Relaxed point defects in SiAsS (Pnna)

Each is one defect in a periodic cell, named by the atoms that it adds and removes. Nearby atoms may have rearranged, and its site needn't be the most stable one. Unless it was free, the lattice is the bulk crystal's, which may come from another functional.

One interstitial Si atom (As16S16Si17, charge +1, atomic moments summing to 0.4 μB), loosely relaxed in r2SCAN+rVV10:
49
Lattice="9.6665 0 0 0 9.6983 0 0 0 11.7441" pbc="T T T"
S 5.066 1.507 1.297
As 4.527 5.853 1.342
As 2.772 4.049 1.371
As 7.748 4.14 1.429
S 7.013 8.439 1.422
S 0.331 1.45 1.469
As 9.403 5.997 1.581
S 1.982 8.245 1.591
Si 6.048 0.193 2.664
Si 3.923 2.545 2.795
Si 1.174 0.062 2.908
Si 8.801 2.578 2.857
Si 6.089 4.97 2.942
Si 3.469 7.351 2.853
Si 1.294 4.9 3.049
Si 8.121 7.449 2.984
As 7.401 1.292 4.242
S 5.151 3.561 4.246
As 4.527 8.94 4.25
As 2.833 1.024 4.289
S 6.844 6.404 4.345
S 0.398 3.489 4.358
S 2.638 5.983 4.424
As 9.065 9.108 4.417
Si 1.565 7.968 5.144
As 0.309 0.89 7.313
As 5.192 0.874 7.261
S 2.706 3.398 7.285
S 7.565 3.352 7.272
S 9.304 6.199 7.285
S 4.436 6.264 7.305
As 6.858 8.744 7.316
As 1.94 8.743 7.476
Si 3.574 4.819 8.626
Si 8.413 4.773 8.618
Si 1.479 2.4 8.737
Si 6.312 2.383 8.727
Si 5.707 7.233 8.741
Si 0.795 7.154 8.807
Si 3.696 -0.001 8.88
Si 8.401 9.665 8.886
S 2.682 1.344 10.181
S 7.51 1.38 10.213
As 0.315 3.872 10.197
As 5.165 3.9 10.159
As 2.003 5.707 10.221
As 6.854 5.725 10.172
S 9.284 8.243 10.225
S 4.499 8.258 10.211

One interstitial Si atom (As16S16Si17, charge -1, atomic moments summing to 0.6 μB), loosely relaxed in r2SCAN+rVV10:
49
Lattice="9.6665 0 0 0 9.6983 0 0 0 11.7441" pbc="T T T"
S 0.811 7.879 0.781
Si 2.744 8.5 1.18
S 0.508 1.586 1.461
As 2.984 3.952 1.537
As 9.328 5.676 1.516
S 7.031 8.299 1.51
S 5.281 1.444 1.564
As 7.641 3.806 1.558
As 4.737 5.701 1.588
Si 1.451 0.11 2.686
Si 6.218 0.035 2.876
Si 3.642 7.289 2.934
Si 8.3 7.297 2.938
Si 4.082 2.457 3.042
Si 8.931 2.452 2.957
Si 1.36 4.89 3.024
Si 6.226 4.795 3.175
S 2.176 6.42 4.264
As 9.541 8.831 4.283
As 2.923 0.93 4.411
As 7.84 0.917 4.382
S 0.457 3.524 4.395
S 7.122 6.271 4.431
As 4.65 8.831 4.449
S 5.294 3.427 4.522
S 9.37 6.224 7.19
S 4.462 6.261 7.212
As 6.751 8.967 7.193
As 0.472 0.884 7.32
S 2.668 3.473 7.276
S 7.527 3.46 7.28
As 5.023 0.977 7.53
As 2.145 8.775 7.522
Si 3.583 4.889 8.571
Si 8.362 4.942 8.576
Si 8.377 0.068 8.712
Si 0.815 7.261 8.701
Si 5.464 7.556 8.656
Si 1.526 2.433 8.774
Si 6.309 2.492 8.769
Si 3.757 9.407 9.252
S 9.062 8.227 9.988
As 0.285 3.968 10.138
As 5.178 4.056 10.143
As 1.983 5.776 10.147
As 6.756 5.98 10.067
S 2.716 1.475 10.24
S 7.596 1.459 10.161
S 4.109 8.447 11.241

One interstitial Si atom (As16S16Si17, charge -3, atomic moments summing to 0.4 μB), loosely relaxed in r2SCAN+rVV10:
49
Lattice="9.6665 0 0 0 9.6983 0 0 0 11.7441" pbc="T T T"
S 0.875 8.109 0.918
Si 2.906 8.767 1.091
As 9.253 5.711 1.418
S 5.268 1.47 1.647
S 0.549 1.665 1.553
As 7.638 3.818 1.64
As 2.957 3.956 1.574
As 4.715 5.708 1.6
S 6.977 8.351 1.553
Si 1.403 9.679 2.599
Si 3.621 7.408 2.816
Si 8.263 7.295 2.934
Si 6.192 0.068 2.963
Si 8.935 2.481 3.033
Si 1.276 4.96 2.963
Si 4.004 2.441 3.113
Si 6.174 4.797 3.195
S 2.126 6.522 4.133
As 9.485 8.823 4.286
As 2.846 0.906 4.438
As 7.827 0.939 4.436
S 0.436 3.635 4.431
S 7.08 6.279 4.434
As 4.603 8.832 4.472
S 5.216 3.469 4.56
S 4.429 6.185 7.178
S 9.423 6.199 7.214
As 6.797 8.917 7.208
As 0.456 0.855 7.331
S 2.683 3.411 7.313
S 7.56 3.452 7.261
As 5.089 0.958 7.474
As 2.154 8.753 7.488
Si 3.589 4.851 8.59
Si 8.407 4.905 8.58
Si 5.42 7.517 8.607
Si 8.399 0.021 8.727
Si 6.342 2.467 8.732
Si 0.861 7.248 8.718
Si 1.552 2.352 8.801
Si 3.816 9.346 9.165
As 6.775 5.96 10.016
S 9.12 8.205 10.03
As 0.306 3.904 10.141
As 5.221 4.021 10.131
S 2.785 1.406 10.225
S 7.606 1.434 10.154
As 1.992 5.735 10.175
S 4.166 8.287 11.07

One interstitial As atom (As17S16Si16, charge +1), loosely relaxed in r2SCAN+rVV10:
49
Lattice="9.6665 0 0 0 9.6983 0 0 0 11.7441" pbc="T T T"
As 1.059 3.055 0.373
S 5.136 1.374 1.493
S 0.071 1.138 1.611
As 7.631 3.923 1.587
As 9.311 5.734 1.594
As 4.537 5.833 1.573
S 2.093 8.219 1.564
S 6.888 8.208 1.564
As 2.846 4.041 1.815
Si 1.196 9.576 2.939
Si 6.022 9.67 2.863
Si 3.985 2.351 3.006
Si 8.135 7.239 3.045
Si 8.701 2.405 3.063
Si 6.066 4.827 3.148
Si 3.325 7.271 3.056
Si 1.165 4.91 3.232
As 2.765 0.907 4.419
S 0.373 3.348 4.45
S 5.172 3.388 4.45
As 7.559 0.886 4.457
S 6.908 6.232 4.507
S 2.098 6.308 4.542
As 4.456 8.806 4.453
As 9.246 8.762 4.492
S 2.859 3.442 7.173
S 7.497 3.465 7.207
S 9.325 6.359 7.22
As 0.412 0.862 7.255
As 5.273 0.875 7.317
S 4.582 6.304 7.276
As 2.084 8.75 7.266
As 6.941 8.776 7.362
Si 3.684 4.858 8.55
Si 8.35 4.938 8.467
Si 1.623 2.389 8.569
Si 6.362 2.439 8.735
Si 0.903 7.308 8.71
Si 5.752 7.298 8.782
Si 3.658 9.676 8.805
Si 8.514 0.036 8.882
As 0.401 3.98 9.83
S 2.78 1.423 10.095
As 2.077 5.767 10.085
S 7.653 1.498 10.19
As 5.191 3.93 10.173
As 6.897 5.753 10.175
S 4.491 8.286 10.212
S 9.4 8.309 10.213

One interstitial As atom (As17S16Si16, charge +3), loosely relaxed in r2SCAN+rVV10:
49
Lattice="9.6665 0 0 0 9.6983 0 0 0 11.7441" pbc="T T T"
As 1.707 2.55 0.265
S 6.7 8.32 1.435
S 0.024 1.447 1.547
S 4.961 1.539 1.488
As 7.48 4.038 1.504
As 4.359 5.893 1.498
As 9.178 5.865 1.49
S 2.001 8.388 1.456
As 2.655 4.124 1.936
Si 1.138 0.049 2.848
Si 5.865 0.071 2.779
Si 7.986 7.385 2.892
Si 3.18 7.395 2.965
Si 3.883 2.451 3.097
Si 8.536 2.619 3.057
Si 5.932 4.952 3.097
Si 0.895 5.067 3.241
As 7.448 0.984 4.338
As 9.148 8.891 4.324
S 6.843 6.365 4.396
As 4.347 8.874 4.409
As 2.648 0.977 4.458
S 0.154 3.525 4.5
S 5.108 3.525 4.467
S 1.944 6.434 4.463
S 2.76 3.516 7.13
As 5.458 0.72 7.24
S 4.732 6.182 7.216
As 0.43 0.797 7.338
As 2.06 8.634 7.27
S 7.746 3.287 7.426
As 7.151 8.637 7.391
S 9.451 6.102 7.495
Si 3.774 4.801 8.512
Si 1.731 2.332 8.559
Si 3.802 9.48 8.649
Si 5.891 7.149 8.741
Si 6.435 2.251 8.804
Si 8.41 4.772 8.766
Si 1.001 7.238 8.873
Si 8.593 9.639 9.011
S 3.095 1.362 9.899
As 0.707 3.893 10.101
S 4.574 8.147 10.129
As 5.192 3.779 10.151
As 2.335 5.78 10.197
S 7.625 1.318 10.331
As 6.864 5.63 10.306
S 9.515 8.259 10.357

One interstitial As atom (As17S16Si16, charge -1), loosely relaxed in r2SCAN+rVV10:
49
Lattice="9.6665 0 0 0 9.6983 0 0 0 11.7441" pbc="T T T"
S 0.064 1.45 1.328
As 7.413 3.97 1.31
As 9.17 5.787 1.26
As 4.291 5.847 1.435
S 6.813 8.324 1.373
As 2.712 3.941 1.484
S 2.077 8.457 1.508
S 4.815 1.257 1.607
Si 0.97 0.123 2.74
Si 8.5 2.47 2.776
Si 8.073 7.283 2.753
Si 1.003 4.897 2.886
Si 5.906 4.912 2.928
Si 5.865 9.577 2.868
Si 3.167 7.284 2.95
Si 3.733 2.428 3.071
S 9.503 3.708 4.228
S 7.022 6.159 4.247
As 9.144 8.795 4.247
As 7.466 0.933 4.285
As 1.93 1.564 4.257
S 5.115 3.51 4.325
S 1.821 6.301 4.29
As 4.702 8.246 4.407
As 3.86 0.618 5.259
S 2.838 3.422 7.309
As 2.221 8.776 7.309
As 0.47 0.843 7.374
S 7.714 3.408 7.438
S 4.612 6.24 7.361
S 9.453 6.29 7.404
As 5.492 0.906 7.519
As 7.063 8.725 7.505
Si 3.749 4.791 8.678
Si 8.583 4.868 8.724
Si 1.605 2.409 8.755
Si 5.809 7.24 8.845
Si 1.085 7.262 8.845
Si 3.761 9.696 8.904
Si 6.574 2.406 8.964
Si 8.642 9.651 9.043
S 2.837 1.416 10.218
As 0.48 3.899 10.241
As 5.297 3.904 10.287
As 2.179 5.694 10.256
As 6.956 5.753 10.262
S 4.557 8.253 10.272
S 7.801 1.391 10.399
S 9.556 8.253 10.357

One interstitial As atom (As17S16Si16, charge -3), loosely relaxed in r2SCAN+rVV10:
49
Lattice="9.6665 0 0 0 9.6983 0 0 0 11.7441" pbc="T T T"
As 4.13 0.479 0.924
S 5.665 2.22 0.894
S 0.396 1.356 1.61
As 7.784 4.034 1.552
As 4.402 5.719 1.618
S 6.9 8.315 1.574
As 2.861 3.753 1.678
As 9.432 5.821 1.666
S 2.003 8.156 1.769
Si 5.673 0.1 2.789
Si 4.317 2.027 2.794
Si 8.734 2.372 2.986
Si 8.153 7.352 2.99
Si 6.091 4.837 3.08
Si 1.228 9.688 3.059
Si 1.285 4.727 3.173
Si 3.311 7.166 3.168
As 7.516 0.88 4.323
S 5.295 3.403 4.355
S 6.955 6.272 4.415
As 2.851 0.887 4.49
S 0.253 3.382 4.47
As 4.429 8.697 4.531
As 9.238 8.82 4.482
S 2.132 6.08 4.59
S 2.639 3.475 7.169
S 4.459 6.289 7.168
As 0.282 0.887 7.265
As 5.19 0.888 7.305
S 7.53 3.408 7.336
S 9.245 6.27 7.332
As 1.968 8.779 7.276
As 6.867 8.778 7.297
Si 3.577 4.86 8.492
Si 1.466 2.426 8.636
Si 8.393 4.836 8.666
Si 5.667 7.251 8.66
Si 6.283 2.405 8.778
Si 0.839 7.284 8.757
Si 3.558 9.695 8.819
Si 8.413 9.693 8.87
S 2.694 1.453 10.132
As 2.026 5.751 10.13
S 4.452 8.239 10.123
S 7.522 1.389 10.22
As 0.354 3.909 10.16
As 5.051 3.93 10.154
As 6.761 5.751 10.165
S 9.302 8.291 10.236

One interstitial As atom (As17S16Si16, charge +2, atomic moments summing to 0.5 μB), loosely relaxed in r2SCAN+rVV10:
49
Lattice="9.6665 0 0 0 9.6983 0 0 0 11.7441" pbc="T T T"
As 0.786 3.17 0.244
S 5.081 1.256 1.387
As 4.466 5.798 1.479
S 9.638 0.972 1.595
As 7.576 3.83 1.575
As 9.226 5.691 1.613
S 1.959 8.082 1.578
S 6.791 8.087 1.571
As 2.725 3.98 1.659
Si 3.846 2.222 2.831
Si 5.928 9.594 2.828
Si 8.643 2.275 3.027
Si 3.257 7.179 3.029
Si 1.063 9.451 2.952
Si 5.949 4.729 3.068
Si 8.018 7.153 3.082
Si 1.088 4.808 3.214
As 2.67 0.842 4.347
S 4.978 3.291 4.301
As 7.457 0.814 4.441
S 0.321 3.229 4.413
As 4.366 8.75 4.417
S 2.1 6.137 4.524
S 6.809 6.069 4.483
As 9.13 8.669 4.541
S 2.981 3.519 7.18
As 0.462 0.973 7.275
S 7.651 3.522 7.311
S 4.753 6.374 7.287
S 9.406 6.411 7.281
As 2.167 8.888 7.287
As 5.355 0.97 7.392
As 7.025 8.872 7.453
Si 3.832 4.942 8.544
Si 1.738 2.479 8.562
Si 8.408 5.047 8.565
Si 1.002 7.432 8.714
Si 6.475 2.51 8.816
Si 5.841 7.38 8.844
Si 3.73 0.067 8.882
Si 8.617 0.126 8.953
As 0.647 4.196 9.78
As 2.285 5.967 10.07
S 2.824 1.54 10.159
As 5.276 4.005 10.214
S 7.759 1.574 10.279
As 6.967 5.841 10.275
S 4.52 8.331 10.262
S 9.523 8.389 10.257

One interstitial As atom (As17S16Si16, charge -2, atomic moments summing to 0.4 μB), loosely relaxed in r2SCAN+rVV10:
49
Lattice="9.6665 0 0 0 9.6983 0 0 0 11.7441" pbc="T T T"
As 4.257 0.52 0.996
S 5.692 2.324 0.975
As 7.805 4.059 1.504
S 0.397 1.34 1.568
As 2.802 3.806 1.64
As 4.398 5.724 1.614
S 6.919 8.204 1.561
As 9.463 5.835 1.667
S 2.03 8.164 1.76
Si 4.198 2.138 2.752
Si 5.744 9.658 2.762
Si 8.731 2.379 2.916
Si 8.171 7.294 3.019
Si 1.22 9.686 3.038
Si 6.097 4.812 3.053
Si 1.259 4.731 3.195
Si 3.305 7.157 3.178
As 7.459 0.909 4.257
S 5.277 3.343 4.312
S 0.231 3.343 4.448
S 6.953 6.216 4.428
As 2.861 0.906 4.472
As 4.441 8.7 4.53
As 9.197 8.854 4.464
S 2.117 6.085 4.604
S 2.644 3.457 7.193
S 4.468 6.284 7.177
As 0.287 0.891 7.301
As 5.191 0.898 7.311
S 7.533 3.406 7.339
S 9.255 6.277 7.333
As 1.966 8.784 7.29
As 6.866 8.788 7.315
Si 3.574 4.865 8.501
Si 1.457 2.441 8.669
Si 8.398 4.84 8.663
Si 5.674 7.249 8.669
Si 6.286 2.41 8.785
Si 0.84 7.287 8.766
Si 3.564 9.696 8.82
Si 8.411 9.694 8.9
S 2.693 1.448 10.137
As 5.054 3.94 10.146
As 2.026 5.755 10.138
S 4.429 8.228 10.12
S 7.515 1.397 10.24
As 0.345 3.92 10.181
As 6.768 5.75 10.166
S 9.306 8.287 10.251

One interstitial S atom (As16S17Si16, charge +2), loosely relaxed in r2SCAN+rVV10:
49
Lattice="9.6665 0 0 0 9.6983 0 0 0 11.7441" pbc="T T T"
As 3.487 4.42 0.25
As 4.727 6.167 1.403
As 7.531 3.887 1.548
S 1.885 8.248 1.529
S 6.981 8.427 1.52
S 9.663 1.259 1.592
S 4.972 1.49 1.57
As 9.222 5.735 1.59
S 2.221 3.458 2.04
Si 5.941 0.025 2.866
Si 3.206 7.262 2.883
Si 1.018 9.647 2.918
Si 5.949 4.885 3.021
Si 8.064 7.311 3.02
Si 3.778 2.349 3.125
Si 8.584 2.382 3.066
Si 0.968 4.825 3.28
S 4.917 3.6 4.404
S 2.152 6.152 4.412
S 6.76 6.3 4.397
As 4.35 8.734 4.362
As 2.651 0.814 4.479
As 7.454 0.887 4.505
As 9.156 8.769 4.543
S 0.091 3.42 4.575
S 2.765 3.325 7.323
S 4.55 6.247 7.299
As 0.394 0.841 7.443
As 5.261 0.847 7.387
S 7.685 3.349 7.386
S 9.544 6.155 7.4
As 6.938 8.735 7.437
As 2.098 8.759 7.431
Si 3.719 4.763 8.55
Si 8.554 4.788 8.707
Si 1.568 2.346 8.84
Si 6.47 2.303 8.805
Si 5.76 7.229 8.801
Si 0.943 7.306 8.864
Si 8.499 9.628 9.019
Si 3.69 9.66 8.976
As 5.362 3.957 10.091
As 2.11 5.601 10.148
As 6.995 5.78 10.222
S 2.802 1.379 10.308
S 7.605 1.352 10.348
As 0.398 3.819 10.296
S 4.525 8.185 10.281
S 9.366 8.189 10.355

One interstitial S atom (As16S17Si16, charge +4), loosely relaxed in r2SCAN+rVV10:
49
Lattice="9.6665 0 0 0 9.6983 0 0 0 11.7441" pbc="T T T"
S 5.101 1.447 1.418
S 0.377 1.554 1.54
As 7.664 4.029 1.539
S 6.89 8.292 1.48
As 4.481 5.911 1.554
S 1.97 8.242 1.587
As 2.842 4.095 1.834
As 9.313 5.863 1.821
Si 6 0.052 2.769
Si 1.187 0.078 2.861
Si 3.997 2.369 2.986
Si 8.778 2.52 2.995
Si 3.287 7.346 3.048
Si 6.062 4.924 3.076
Si 8.056 7.461 3.068
Si 1.202 4.933 3.38
As 7.535 1.024 4.331
As 2.793 0.941 4.414
S 5.193 3.467 4.382
As 4.483 8.861 4.399
As 9.229 8.953 4.439
S 6.896 6.325 4.468
S 0.28 3.457 4.564
S 2.174 6.334 4.612
As 0.445 0.717 7.223
S 2.933 3.291 7.202
S 7.38 3.483 7.172
S 9.313 6.332 7.237
As 5.222 0.832 7.424
S 4.493 6.242 7.423
As 2.175 8.664 7.381
As 6.881 8.726 7.461
Si 8.149 4.994 8.413
Si 1.7 2.168 8.555
Si 3.881 4.604 8.588
Si 6.393 2.391 8.777
Si 0.789 7.358 8.758
Si 5.706 7.26 8.919
Si 8.528 9.672 8.912
Si 3.667 9.638 9.015
As 0.276 3.793 9.555
As 1.96 5.536 9.837
S 7.821 1.559 10.17
S 2.711 1.414 10.26
As 5.271 3.841 10.317
As 6.916 5.732 10.285
S 9.366 8.265 10.317
S 4.469 8.22 10.383
S 1.063 4.42 11.641

One interstitial S atom (As16S17Si16, charge -2), loosely relaxed in r2SCAN+rVV10:
49
Lattice="9.6665 0 0 0 9.6983 0 0 0 11.7441" pbc="T T T"
S 4.036 9.162 1.249
S 0.229 1.493 1.537
As 2.717 3.956 1.546
As 4.41 5.778 1.457
S 7.086 8.296 1.462
S 5.571 1.95 1.648
As 7.565 4.022 1.646
As 9.276 5.802 1.638
S 1.421 8.015 1.596
Si 5.754 9.642 2.539
Si 3.303 7.553 2.649
Si 1.076 0.02 2.836
Si 3.975 2.539 2.957
Si 8.686 2.476 3.046
Si 8.181 7.36 3.027
Si 5.939 4.962 3.124
Si 1.212 4.917 3.162
As 2.786 0.932 4.253
As 7.447 0.91 4.277
S 2.193 6.332 4.348
S 6.841 6.395 4.432
As 4.431 8.785 4.408
S 0.303 3.471 4.468
S 4.979 3.643 4.515
As 9.207 8.935 4.487
S 4.548 6.16 7.22
As 0.409 0.891 7.347
As 5.235 0.873 7.281
S 2.766 3.36 7.328
S 7.648 3.351 7.306
S 9.387 6.201 7.285
As 2.068 8.762 7.318
As 6.922 8.771 7.283
Si 3.666 4.807 8.613
Si 8.509 4.791 8.631
Si 5.784 7.192 8.645
Si 6.374 2.378 8.743
Si 0.929 7.232 8.735
Si 1.565 2.367 8.811
Si 3.674 9.645 8.86
Si 8.479 9.656 8.875
S 4.577 8.171 10.111
S 2.797 1.336 10.247
S 7.568 1.353 10.221
As 0.414 3.913 10.222
As 5.24 3.906 10.183
As 6.927 5.738 10.164
As 2.1 5.751 10.188
S 9.364 8.227 10.198

One interstitial S atom (As16S17Si16, charge +1, atomic moments summing to 0.5 μB), loosely relaxed in r2SCAN+rVV10:
49
Lattice="9.6665 0 0 0 9.6983 0 0 0 11.7441" pbc="T T T"
As 3.708 4.138 0.332
As 4.742 6.07 1.412
S 1.895 8.203 1.548
S 6.998 8.389 1.53
S 0.031 1.22 1.604
S 4.976 1.442 1.597
As 7.547 3.868 1.556
As 9.25 5.706 1.616
S 2.229 3.437 2.121
Si 3.219 7.18 2.882
Si 1.041 9.607 2.941
Si 5.939 9.663 2.879
Si 5.964 4.859 3.039
Si 8.08 7.278 3.033
Si 8.593 2.349 3.059
Si 3.782 2.314 3.159
Si 0.977 4.779 3.318
S 4.958 3.553 4.427
S 2.125 6.143 4.446
S 6.805 6.254 4.424
As 4.37 8.656 4.367
As 2.683 0.749 4.504
As 7.453 0.862 4.493
S 0.044 3.396 4.601
As 9.156 8.755 4.555
S 2.773 3.391 7.331
S 9.442 6.196 7.292
S 4.532 6.315 7.289
As 0.391 0.901 7.429
As 5.222 0.91 7.394
S 7.662 3.348 7.397
As 2.068 8.795 7.398
As 6.909 8.811 7.396
Si 3.647 4.878 8.578
Si 8.559 4.825 8.658
Si 1.559 2.416 8.83
Si 6.428 2.351 8.833
Si 0.925 7.263 8.771
Si 5.759 7.293 8.771
Si 3.651 9.683 8.954
Si 8.481 9.683 8.98
As 5.34 4.062 10.05
As 2.112 5.742 10.215
As 7.008 5.839 10.177
S 2.766 1.398 10.292
S 7.571 1.366 10.349
As 0.421 3.922 10.265
S 4.534 8.241 10.266
S 9.336 8.194 10.258

One interstitial S atom (As16S17Si16, charge -1, atomic moments summing to 0.7 μB), relaxed in r2SCAN+rVV10:
49
Lattice="9.6665 0 0 0 9.6983 0 0 0 11.7441" pbc="T T T"
S 4.21 8.898 1.159
S 7.118 8.404 1.43
S 0.24 1.518 1.545
As 4.359 5.708 1.475
S 5.439 1.931 1.626
As 2.659 3.918 1.576
As 7.58 4.041 1.609
As 9.29 5.846 1.628
S 1.59 8.156 1.587
Si 5.791 9.696 2.594
Si 3.336 7.439 2.751
Si 1.064 0.081 2.887
Si 8.681 2.501 3.039
Si 3.93 2.56 3.013
Si 8.15 7.393 3.006
Si 5.943 4.94 3.11
Si 1.186 4.931 3.179
As 2.773 0.949 4.307
As 7.437 0.962 4.301
S 2.159 6.34 4.388
S 6.798 6.433 4.385
As 4.431 8.821 4.409
S 0.265 3.502 4.481
S 5.009 3.635 4.529
As 9.176 8.954 4.482
S 4.568 6.134 7.184
As 5.247 0.864 7.293
S 2.767 3.345 7.336
S 7.644 3.345 7.312
S 9.392 6.196 7.283
As 2.056 8.766 7.306
As 6.942 8.77 7.268
As 0.398 0.887 7.369
Si 3.679 4.802 8.598
Si 8.519 4.782 8.628
Si 5.796 7.179 8.596
Si 0.928 7.236 8.729
Si 1.568 2.358 8.824
Si 6.376 2.373 8.751
Si 3.661 9.644 8.837
Si 8.47 9.65 8.889
S 4.551 8.128 10.041
As 6.917 5.734 10.134
S 7.562 1.35 10.235
As 0.417 3.904 10.222
As 5.236 3.898 10.18
As 2.102 5.744 10.163
S 9.359 8.213 10.199
S 2.806 1.32 10.253

Si in place of one As atom (As15S16Si17, charge +1), relaxed in r2SCAN+rVV10:
48
Lattice="9.6665 0 0 0 9.6983 0 0 0 11.7441" pbc="T T T"
S 9.664 1.257 1.286
As 2.881 4.134 1.341
S 1.973 8.127 1.444
S 5.241 1.443 1.454
As 7.573 3.965 1.619
As 9.268 5.782 1.608
As 4.585 5.94 1.566
S 6.849 8.234 1.655
Si 0.918 9.582 2.608
Si 4.001 2.641 2.755
Si 6.005 0.042 2.918
Si 8.747 2.355 2.901
Si 1.292 4.817 3.022
Si 3.255 7.297 3.006
Si 8.113 7.247 3.12
Si 6.031 4.906 3.201
Si 2.801 0.847 3.545
S 0.64 3.13 4.219
S 5.041 3.451 4.426
S 2.086 6.207 4.443
As 9.268 8.841 4.45
As 4.275 8.941 4.424
As 7.595 0.966 4.454
S 6.932 6.236 4.596
S 7.584 3.451 7.328
S 9.351 6.292 7.34
As 0.401 0.927 7.402
As 5.209 0.916 7.398
S 2.75 3.425 7.361
S 4.521 6.289 7.357
As 2.074 8.815 7.414
As 6.885 8.803 7.409
Si 3.637 4.861 8.675
Si 8.469 4.866 8.663
Si 1.531 2.44 8.836
Si 6.359 2.456 8.791
Si 0.904 7.288 8.803
Si 5.74 7.284 8.827
Si 8.468 0.028 8.944
Si 3.643 0.022 8.979
As 5.205 3.947 10.241
As 0.361 3.957 10.243
As 2.055 5.778 10.226
As 6.9 5.77 10.241
S 2.743 1.436 10.308
S 7.574 1.456 10.259
S 4.533 8.292 10.299
S 9.35 8.298 10.267

Si in place of one As atom (As15S16Si17, charge -1), loosely relaxed in r2SCAN+rVV10:
48
Lattice="9.6665 0 0 0 9.6983 0 0 0 11.7441" pbc="T T T"
S 0.285 1.398 1.454
S 5.16 1.463 1.481
As 2.802 3.951 1.532
As 7.605 3.951 1.495
As 4.467 5.793 1.514
As 9.3 5.783 1.49
S 2.044 8.252 1.479
S 6.896 8.268 1.475
Si 1.251 0.042 2.839
Si 5.987 -0.001 2.798
Si 8.752 2.422 2.901
Si 3.305 7.306 2.946
Si 8.142 7.285 2.931
Si 3.883 2.392 2.992
Si 1.204 4.865 3.054
Si 6.036 4.86 3.068
As 7.592 0.913 4.321
As 9.269 8.813 4.339
Si 2.759 0.917 4.411
S 0.294 3.442 4.362
S 5.156 3.455 4.393
S 6.97 6.243 4.399
S 2.082 6.273 4.4
As 4.42 8.83 4.354
As 0.388 0.888 7.348
S 2.773 3.417 7.322
S 7.591 3.414 7.344
S 4.517 6.267 7.347
As 5.228 0.895 7.35
S 9.346 6.269 7.356
As 2.063 8.774 7.368
As 6.902 8.778 7.408
Si 3.627 4.843 8.667
Si 8.465 4.841 8.674
Si 1.533 2.416 8.768
Si 6.361 2.408 8.798
Si 0.913 7.269 8.812
Si 5.739 7.261 8.811
Si 8.489 0.001 8.948
Si 3.644 9.694 8.917
S 2.746 1.415 10.243
As 0.381 3.917 10.217
As 5.202 3.923 10.225
As 2.06 5.754 10.243
As 6.889 5.75 10.242
S 7.577 1.413 10.274
S 4.518 8.278 10.265
S 9.368 8.275 10.284

Si in place of one As atom (As15S16Si17, charge -3), loosely relaxed in r2SCAN+rVV10:
48
Lattice="9.6665 0 0 0 9.6983 0 0 0 11.7441" pbc="T T T"
S 0.294 1.403 1.507
S 5.194 1.459 1.506
As 7.605 3.934 1.525
As 4.46 5.784 1.529
As 9.292 5.78 1.527
S 2.048 8.25 1.488
S 6.905 8.272 1.498
As 2.797 3.922 1.551
Si 6.005 0.001 2.847
Si 1.257 0.029 2.886
Si 3.891 2.375 3.008
Si 8.742 2.41 2.955
Si 3.323 7.315 2.951
Si 8.157 7.299 2.965
Si 1.21 4.859 3.075
Si 6.03 4.859 3.086
Si 2.757 0.923 4.441
As 7.567 0.927 4.381
S 0.282 3.467 4.397
S 5.132 3.479 4.414
S 2.122 6.262 4.407
S 6.961 6.253 4.412
As 4.429 8.835 4.383
As 9.306 8.792 4.386
As 0.25 0.962 7.326
As 5.09 0.984 7.313
S 2.644 3.501 7.315
S 7.486 3.485 7.334
S 4.62 6.198 7.334
S 9.448 6.198 7.343
As 2.189 8.695 7.341
As 7.04 8.696 7.359
Si 1.464 2.396 8.743
Si 3.63 4.844 8.652
Si 8.468 4.841 8.663
Si 3.643 0.006 8.829
Si 6.294 2.386 8.76
Si 0.969 7.292 8.78
Si 5.804 7.291 8.769
Si 8.476 0 8.864
S 2.721 1.412 10.216
S 7.543 1.406 10.244
As 0.369 3.908 10.217
As 5.195 3.91 10.215
As 2.057 5.751 10.223
As 6.883 5.75 10.221
S 4.544 8.292 10.224
S 9.389 8.289 10.252

Si in place of one S atom (As16S15Si17, charge +4), loosely relaxed in r2SCAN+rVV10:
48
Lattice="9.6665 0 0 0 9.6983 0 0 0 11.7441" pbc="T T T"
Si 1.57 2.282 0.343
S 2.096 8.398 1.228
As 9.243 5.787 1.351
As 4.443 5.954 1.433
S 6.612 8.221 1.361
S 5.124 1.557 1.456
As 7.529 3.999 1.468
As 2.775 4 1.698
Si 1.33 0.425 2.237
Si 5.845 -0.001 2.739
Si 8.1 7.408 2.688
Si 3.151 7.426 2.844
Si 4.024 2.505 3.033
Si 0.998 4.944 3.037
Si 6.011 5.078 3.059
Si 8.187 2.779 3.349
As 9.38 9.137 3.735
As 2.633 1.037 4.223
S 1.931 6.37 4.288
S 7.056 6.45 4.321
As 4.261 8.889 4.333
As 7.453 0.815 4.352
S 0.228 3.413 4.378
S 5.218 3.617 4.432
S 2.753 3.332 7.343
As 0.359 0.718 7.446
S 4.591 6.129 7.362
As 5.208 0.791 7.52
S 7.667 3.201 7.543
S 9.435 6.003 7.535
As 2.046 8.62 7.528
As 6.917 8.7 7.495
Si 1.539 2.305 8.736
Si 3.686 4.731 8.688
Si 8.343 4.735 8.819
Si 5.757 7.143 8.844
Si 6.377 2.248 9
Si 0.904 7.128 8.989
Si 3.664 9.458 9.033
Si 8.465 9.566 9.095
S 2.817 1.458 10.336
As 0.545 3.8 10.298
As 5.179 3.81 10.318
As 2.201 5.666 10.354
As 6.84 5.653 10.365
S 4.494 8.055 10.361
S 9.33 8.126 10.419
S 7.596 1.26 10.471
